Relaxed structures from a DFT study of SiMe2(NMe2)2 adsorbed on bare Co(0001)

They can include metastable forms and reference structures, such as a clean host or a free molecule. Learned potentials proposed many of the starting structures, and made any amorphous part.

A slab (C6Co64H18N2Si, net moment 115.5 μB), relaxed in r2SCAN+rVV10 with the first 32 atoms held:
91
Lattice="9.8533 0 0 -4.9267 8.5332 0 0 0 27" pbc="T T F"
Co 0 1.422 5
Co 2.463 1.422 5
Co 4.927 1.422 5
Co 7.39 1.422 5
Co -1.232 3.555 5
Co 1.232 3.555 5
Co 3.695 3.555 5
Co 6.158 3.555 5
Co -2.463 5.689 5
Co 0 5.689 5
Co 2.463 5.689 5
Co 4.927 5.689 5
Co -3.695 7.822 5
Co -1.232 7.822 5
Co 1.232 7.822 5
Co 3.695 7.822 5
Co 1.232 0.711 7.001
Co 3.695 0.711 7.001
Co 6.158 0.711 7.001
Co 8.622 0.711 7.001
Co 0 2.844 7.001
Co 2.463 2.844 7.001
Co 4.927 2.844 7.001
Co 7.39 2.844 7.001
Co -1.232 4.978 7.001
Co 1.232 4.978 7.001
Co 3.695 4.978 7.001
Co 6.158 4.978 7.001
Co -2.463 7.111 7.001
Co 0 7.111 7.001
Co 2.463 7.111 7.001
Co 4.927 7.111 7.001
Co -0.039 1.446 9.048
Co 4.881 1.447 9.049
Co 2.421 1.452 9.037
Co -1.281 3.574 9.046
Co 6.121 3.575 9.047
Co -2.506 5.721 9.027
Co -3.738 7.846 9.049
Co -1.272 7.846 9.049
Co 1.194 7.843 9.046
Co 3.65 7.842 9.045
Co 7.348 1.443 9.056
Co 1.181 3.603 9.093
Co 3.659 3.605 9.094
Co -0.013 5.7 9.086
Co 4.857 5.701 9.089
Co 2.422 5.68 9.161
Co 2.426 2.857 10.95
Co -1.287 4.999 10.944
Co 6.143 4.999 10.946
Co 1.203 0.734 10.978
Co 3.653 0.733 10.977
Co 6.122 0.732 10.975
Co 8.588 0.733 10.975
Co -0.054 2.846 10.968
Co 4.908 2.848 10.967
Co 7.355 2.856 10.98
Co -2.5 7.138 10.968
Co -0.038 7.148 10.957
Co 2.43 7.145 10.985
Co 4.895 7.15 10.96
Co 1.164 4.995 11.238
Co 3.692 4.996 11.236
H 2.489 7.886 13.324
H -0.297 3.219 13.371
H 5.122 3.175 13.355
H 5.978 5.303 13.449
H -1.12 5.366 13.441
N 0.941 4.923 13.485
N 3.909 4.897 13.478
H 4.968 6.749 13.528
H -0.082 6.794 13.497
H 3.415 2.826 13.624
H 1.396 2.847 13.68
C 0.597 3.548 13.915
C 4.222 3.508 13.889
C 5.069 5.725 13.89
C -0.204 5.779 13.878
Si 2.432 5.539 14.254
C 2.454 7.393 14.303
H 1.563 7.756 14.821
H 3.323 7.732 14.871
H 4.422 3.445 14.967
H 0.375 3.51 14.99
H 5.19 5.731 14.985
H -0.33 5.809 14.972
C 2.426 4.96 16.039
H 2.41 3.876 16.155
H 3.308 5.337 16.564
H 1.551 5.361 16.557

A slab (C6Co64H18N2Si, net moment 115.4 μB), relaxed in r2SCAN+rVV10 with the first 32 atoms held:
91
Lattice="9.8533 0 0 -4.9267 8.5332 0 0 0 27" pbc="T T F"
Co 0 1.422 5
Co 2.463 1.422 5
Co 4.927 1.422 5
Co 7.39 1.422 5
Co -1.232 3.555 5
Co 1.232 3.555 5
Co 3.695 3.555 5
Co 6.158 3.555 5
Co -2.463 5.689 5
Co 0 5.689 5
Co 2.463 5.689 5
Co 4.927 5.689 5
Co -3.695 7.822 5
Co -1.232 7.822 5
Co 1.232 7.822 5
Co 3.695 7.822 5
Co 1.232 0.711 7.001
Co 3.695 0.711 7.001
Co 6.158 0.711 7.001
Co 8.622 0.711 7.001
Co 0 2.844 7.001
Co 2.463 2.844 7.001
Co 4.927 2.844 7.001
Co 7.39 2.844 7.001
Co -1.232 4.978 7.001
Co 1.232 4.978 7.001
Co 3.695 4.978 7.001
Co 6.158 4.978 7.001
Co -2.463 7.111 7.001
Co 0 7.111 7.001
Co 2.463 7.111 7.001
Co 4.927 7.111 7.001
Co -0.046 1.443 9.069
Co 2.423 1.447 9.062
Co 4.885 1.446 9.054
Co 7.355 1.446 9.07
Co -1.272 3.581 9.06
Co 1.192 3.579 9.057
Co 3.653 3.58 9.061
Co 6.119 3.58 9.057
Co -2.504 5.714 9.061
Co -0.042 5.711 9.06
Co 2.423 5.717 9.067
Co 4.885 5.712 9.056
Co -3.736 7.846 9.057
Co -1.273 7.846 9.06
Co 1.194 7.841 9.065
Co 3.65 7.85 9.081
Co 1.206 0.733 10.98
Co 3.66 0.732 10.989
Co 6.114 0.735 10.971
Co 8.589 0.736 11.032
Co -0.028 2.872 10.982
Co 2.427 2.866 10.993
Co 4.891 2.868 10.979
Co 7.352 2.875 10.985
Co -1.266 4.999 10.99
Co 1.194 4.992 10.986
Co 3.664 4.991 10.984
Co 6.124 5.001 10.983
Co -2.497 7.13 10.988
Co -0.04 7.128 10.982
Co 2.425 7.122 11.018
Co 4.903 7.124 10.977
H 8.425 0.881 13.002
H 2.292 7.096 13.205
H 4.863 0.713 13.498
H 5.629 2.848 13.798
H 7.272 3.497 13.904
H 9.658 0.146 14.055
C 8.704 0.682 14.088
H 3.607 6.596 14.287
C 2.647 7.122 14.273
C 4.772 0.383 14.54
H 8.848 1.668 14.53
C 6.356 3.286 14.485
H -0.374 7.845 14.507
H 5.956 4.254 14.815
H 1.917 6.548 14.848
N 2.764 8.469 14.755
H 3.905 0.89 14.971
Si 6.318 0.722 15.525
N 6.597 2.414 15.617
H -1.403 3.283 16.188
C 7.466 3.019 16.604
H 7.021 3.944 16.992
H 1.041 7.448 17.156
C 1.223 8.523 17.231
H 7.627 2.346 17.446
H 7.05 0.121 17.833
H 5.307 0.43 17.767

A slab (C6Co64H18N2Si, net moment 115.7 μB), relaxed in r2SCAN+rVV10 with the first 32 atoms held:
91
Lattice="9.8533 0 0 -4.9267 8.5332 0 0 0 27" pbc="T T F"
Co 0 1.422 5
Co 2.463 1.422 5
Co 4.927 1.422 5
Co 7.39 1.422 5
Co -1.232 3.555 5
Co 1.232 3.555 5
Co 3.695 3.555 5
Co 6.158 3.555 5
Co -2.463 5.689 5
Co 0 5.689 5
Co 2.463 5.689 5
Co 4.927 5.689 5
Co -3.695 7.822 5
Co -1.232 7.822 5
Co 1.232 7.822 5
Co 3.695 7.822 5
Co 1.232 0.711 7.001
Co 3.695 0.711 7.001
Co 6.158 0.711 7.001
Co 8.622 0.711 7.001
Co 0 2.844 7.001
Co 2.463 2.844 7.001
Co 4.927 2.844 7.001
Co 7.39 2.844 7.001
Co -1.232 4.978 7.001
Co 1.232 4.978 7.001
Co 3.695 4.978 7.001
Co 6.158 4.978 7.001
Co -2.463 7.111 7.001
Co 0 7.111 7.001
Co 2.463 7.111 7.001
Co 4.927 7.111 7.001
Co 4.88 1.441 9.037
Co -1.262 3.567 9.049
Co 1.189 3.562 9.046
Co 3.653 3.572 9.048
Co 6.12 3.578 9.039
Co -0.039 5.698 9.036
Co 2.426 5.703 9.045
Co 1.192 7.84 9.023
Co -0.028 1.405 9.126
Co 2.41 1.429 9.099
Co 7.381 1.44 9.083
Co -2.502 5.72 9.06
Co 4.888 5.727 9.055
Co -3.727 7.849 9.126
Co -1.278 7.838 9.072
Co 3.66 7.868 9.096
Co 6.116 0.727 10.919
Co 0.004 7.092 10.925
Co 2.41 7.096 10.947
Co 3.675 0.744 11.003
Co -0.017 2.825 10.99
Co 2.423 2.881 10.974
Co 4.889 2.87 10.958
Co 7.347 2.905 10.957
Co -1.258 4.986 10.963
Co 1.193 4.971 10.966
Co 3.668 4.988 10.969
Co 6.128 5.014 10.964
Co 4.863 7.121 11.014
Co -2.476 7.12 11.056
Co 8.524 0.742 11.225
Co 1.218 0.693 11.265
C -2.158 8.511 12.696
H 3.813 0.396 12.824
H -2.067 7.432 12.976
Si -0.123 0.49 13.297
N 7.936 0.794 13.32
H 1.754 2.786 13.265
H 4.638 6.492 13.434
H 2.234 0.442 13.528
H 6.497 2.336 13.467
H 8.185 2.886 13.514
H 2.387 7.304 13.456
H 1.083 8.495 13.548
C 7.502 2.097 13.838
C 2.118 8.289 13.844
C 4.973 7.306 14.087
C 1.374 2.747 14.291
H -3.836 7.111 14.334
N 0.543 1.584 14.484
H 0.826 3.686 14.466
H 7.472 2.09 14.935
H 2.158 8.258 14.942
H 2.238 2.73 14.971
H 4.392 7.233 15.011
C 0.132 1.459 15.87
H 9.277 0.641 16.004
H -0.352 2.38 16.225
H 0.994 1.267 16.526

A slab (C6Co64H18N2Si, net moment 103.5 μB), relaxed in rev-vdW-DF2 with the first 32 atoms held:
91
Lattice="9.8918 0 0 -4.9459 8.5665 0 0 0 27.1053" pbc="T T F"
Co 0 1.428 5.019
Co 2.473 1.428 5.019
Co 4.946 1.428 5.019
Co 7.419 1.428 5.019
Co -1.237 3.569 5.019
Co 1.237 3.569 5.019
Co 3.709 3.569 5.019
Co 6.182 3.569 5.019
Co -2.473 5.711 5.019
Co 0 5.711 5.019
Co 2.473 5.711 5.019
Co 4.946 5.711 5.019
Co -3.709 7.853 5.019
Co -1.237 7.853 5.019
Co 1.237 7.853 5.019
Co 3.709 7.853 5.019
Co 1.237 0.714 7.028
Co 3.709 0.714 7.028
Co 6.182 0.714 7.028
Co 8.656 0.714 7.028
Co 0 2.855 7.028
Co 2.473 2.855 7.028
Co 4.946 2.855 7.028
Co 7.419 2.855 7.028
Co -1.237 4.997 7.028
Co 1.237 4.997 7.028
Co 3.709 4.997 7.028
Co 6.182 4.997 7.028
Co -2.473 7.139 7.028
Co 0 7.139 7.028
Co 2.473 7.139 7.028
Co 4.946 7.139 7.028
Co -2.462 5.713 9.042
Co 0.012 1.42 9.056
Co 2.482 1.422 9.051
Co 4.953 1.42 9.056
Co 7.428 1.421 9.059
Co -1.229 3.562 9.053
Co 1.245 3.589 9.092
Co 3.722 3.589 9.092
Co 6.194 3.561 9.053
Co 0.037 5.695 9.091
Co 4.93 5.694 9.088
Co -3.7 7.848 9.056
Co -1.227 7.847 9.056
Co 1.248 7.842 9.058
Co 3.716 7.842 9.057
Co 2.483 5.676 9.152
Co 1.247 0.71 11.004
Co 3.712 0.71 11.003
Co 6.189 0.713 11.001
Co 8.662 0.713 11.001
Co -0.009 2.834 10.985
Co 2.48 2.834 10.977
Co 4.97 2.833 10.987
Co 7.426 2.844 11.004
Co -1.254 4.992 10.972
Co 6.214 4.992 10.972
Co -2.466 7.141 10.989
Co -0.001 7.156 10.985
Co 2.479 7.157 11.003
Co 4.96 7.155 10.982
Co 1.214 4.992 11.222
Co 3.743 4.991 11.221
H 2.494 7.904 13.314
H -0.246 3.193 13.379
H 5.191 3.179 13.371
H -1.089 5.339 13.448
H 6.048 5.323 13.446
N 0.987 4.914 13.494
N 3.971 4.909 13.493
H -0.059 6.786 13.527
H 5.025 6.775 13.53
H 1.468 2.83 13.659
H 3.475 2.828 13.658
C 0.661 3.527 13.916
C 4.288 3.519 13.913
C 5.133 5.745 13.898
C -0.17 5.757 13.897
Si 2.48 5.553 14.27
C 2.486 7.418 14.307
H 1.596 7.779 14.845
H 3.372 7.772 14.856
H 0.454 3.474 15.003
H 4.5 3.462 14.998
H -0.301 5.769 15
H 5.265 5.753 15
C 2.48 4.989 16.071
H 2.477 3.898 16.203
H 1.596 5.392 16.591
H 3.366 5.387 16.59

A slab (C6Co64H18N2Si, net moment 105.8 μB), relaxed in vdW-DF2 with the first 32 atoms held:
91
Lattice="10.2031 0 0 -5.1016 8.8362 0 0 0 27.9585" pbc="T T F"
Co 0 1.472 5.178
Co 2.55 1.472 5.178
Co 5.102 1.472 5.178
Co 7.652 1.472 5.178
Co -1.276 3.681 5.178
Co 1.276 3.681 5.178
Co 3.826 3.681 5.178
Co 6.377 3.681 5.178
Co -2.55 5.891 5.178
Co 0 5.891 5.178
Co 2.55 5.891 5.178
Co 5.102 5.891 5.178
Co -3.826 8.1 5.178
Co -1.276 8.1 5.178
Co 1.276 8.1 5.178
Co 3.826 8.1 5.178
Co 1.276 0.736 7.249
Co 3.826 0.736 7.249
Co 6.377 0.736 7.249
Co 8.928 0.736 7.249
Co 0 2.945 7.249
Co 2.55 2.945 7.249
Co 5.102 2.945 7.249
Co 7.652 2.945 7.249
Co -1.276 5.155 7.249
Co 1.276 5.155 7.249
Co 3.826 5.155 7.249
Co 6.377 5.155 7.249
Co -2.55 7.363 7.249
Co 0 7.363 7.249
Co 2.55 7.363 7.249
Co 5.102 7.363 7.249
Co -1.263 3.673 9.35
Co 6.391 3.673 9.35
Co -2.537 5.887 9.344
Co 3.839 8.092 9.35
Co 0.015 1.465 9.352
Co 2.564 1.465 9.35
Co 5.113 1.464 9.353
Co 7.666 1.465 9.354
Co 1.288 3.688 9.372
Co 3.841 3.687 9.371
Co 0.027 5.878 9.371
Co 2.564 5.871 9.399
Co 5.101 5.877 9.369
Co -3.812 8.093 9.353
Co -1.262 8.093 9.354
Co 1.289 8.092 9.351
Co 0.001 2.93 11.344
Co 2.562 2.922 11.34
Co 5.122 2.929 11.345
Co -1.278 5.149 11.338
Co 6.401 5.149 11.337
Co 0.006 7.371 11.344
Co 2.561 7.378 11.346
Co 5.117 7.371 11.341
Co 1.287 0.73 11.358
Co 3.835 0.73 11.358
Co 6.387 0.734 11.356
Co 8.939 0.734 11.356
Co 7.663 2.937 11.356
Co 1.279 5.149 11.447
Co 3.843 5.149 11.445
Co -2.54 7.362 11.351
H -0.095 3.345 14.135
H 5.23 3.335 14.135
H -0.958 5.492 14.14
H 6.101 5.482 14.133
H 2.578 7.949 14.098
H 0.037 6.926 14.373
H 5.11 6.92 14.365
H 1.579 2.989 14.538
N 1.089 5.069 14.488
N 4.055 5.064 14.491
H 3.56 2.986 14.562
C -0.124 5.905 14.715
C 5.27 5.899 14.71
C 0.744 3.648 14.769
C 4.399 3.645 14.777
C 2.576 7.588 15.131
Si 2.573 5.708 15.253
H 1.697 8.006 15.628
H 3.457 8.002 15.629
H 0.447 3.492 15.818
H 4.709 3.495 15.823
H -0.427 5.926 15.775
H 5.578 5.923 15.769
C 2.57 5.222 17.091
H 2.57 4.14 17.241
H 1.688 5.625 17.598
H 3.452 5.625 17.599

The free adsorbate (C6H18N2Si), relaxed in rev-vdW-DF2:
27
C6H18N2Si
Si -0.341 0.178 -0.439
C -0.708 -0.796 -2.004
H -1.786 -0.934 -2.183
H -0.303 -0.246 -2.868
H -0.235 -1.789 -1.992
C -1.252 1.82 -0.523
H -1.017 2.397 -1.43
H -1.037 2.455 0.35
H -2.336 1.625 -0.532
C 2.283 -0.566 0.002
N 1.345 0.521 -0.216
C 1.995 1.744 -0.642
H 3.026 -0.294 0.775
H 1.749 -1.463 0.347
H 2.846 -0.827 -0.918
H 2.745 2.068 0.104
H 1.267 2.557 -0.756
H 2.528 1.626 -1.609
C -1.82 -1.835 0.867
N -0.803 -0.804 0.914
C -0.524 -0.353 2.265
H -1.978 -2.186 -0.16
H -2.797 -1.486 1.263
H -1.519 -2.708 1.477
H 0.269 0.409 2.254
H -0.178 -1.193 2.896
H -1.418 0.082 2.758

The free adsorbate (C6H18N2Si), relaxed in vdW-DF2:
27
C6H18N2Si
Si -0.339 0.177 -0.437
C -0.707 -0.798 -2.021
H -1.778 -0.938 -2.196
H -0.309 -0.247 -2.879
H -0.235 -1.784 -2.016
C -1.267 1.828 -0.523
H -1.03 2.403 -1.423
H -1.061 2.461 0.344
H -2.343 1.631 -0.539
C 2.322 -0.566 -0.001
N 1.36 0.525 -0.218
C 2.016 1.76 -0.663
H 3.061 -0.281 0.76
H 1.806 -1.46 0.348
H 2.876 -0.819 -0.918
H 2.767 2.081 0.072
H 1.293 2.567 -0.774
H 2.537 1.633 -1.626
C -1.852 -1.845 0.876
N -0.811 -0.812 0.925
C -0.537 -0.366 2.299
H -2.007 -2.195 -0.143
H -2.818 -1.483 1.263
H -1.562 -2.71 1.487
H 0.254 0.384 2.302
H -0.207 -1.21 2.919
H -1.428 0.066 2.78
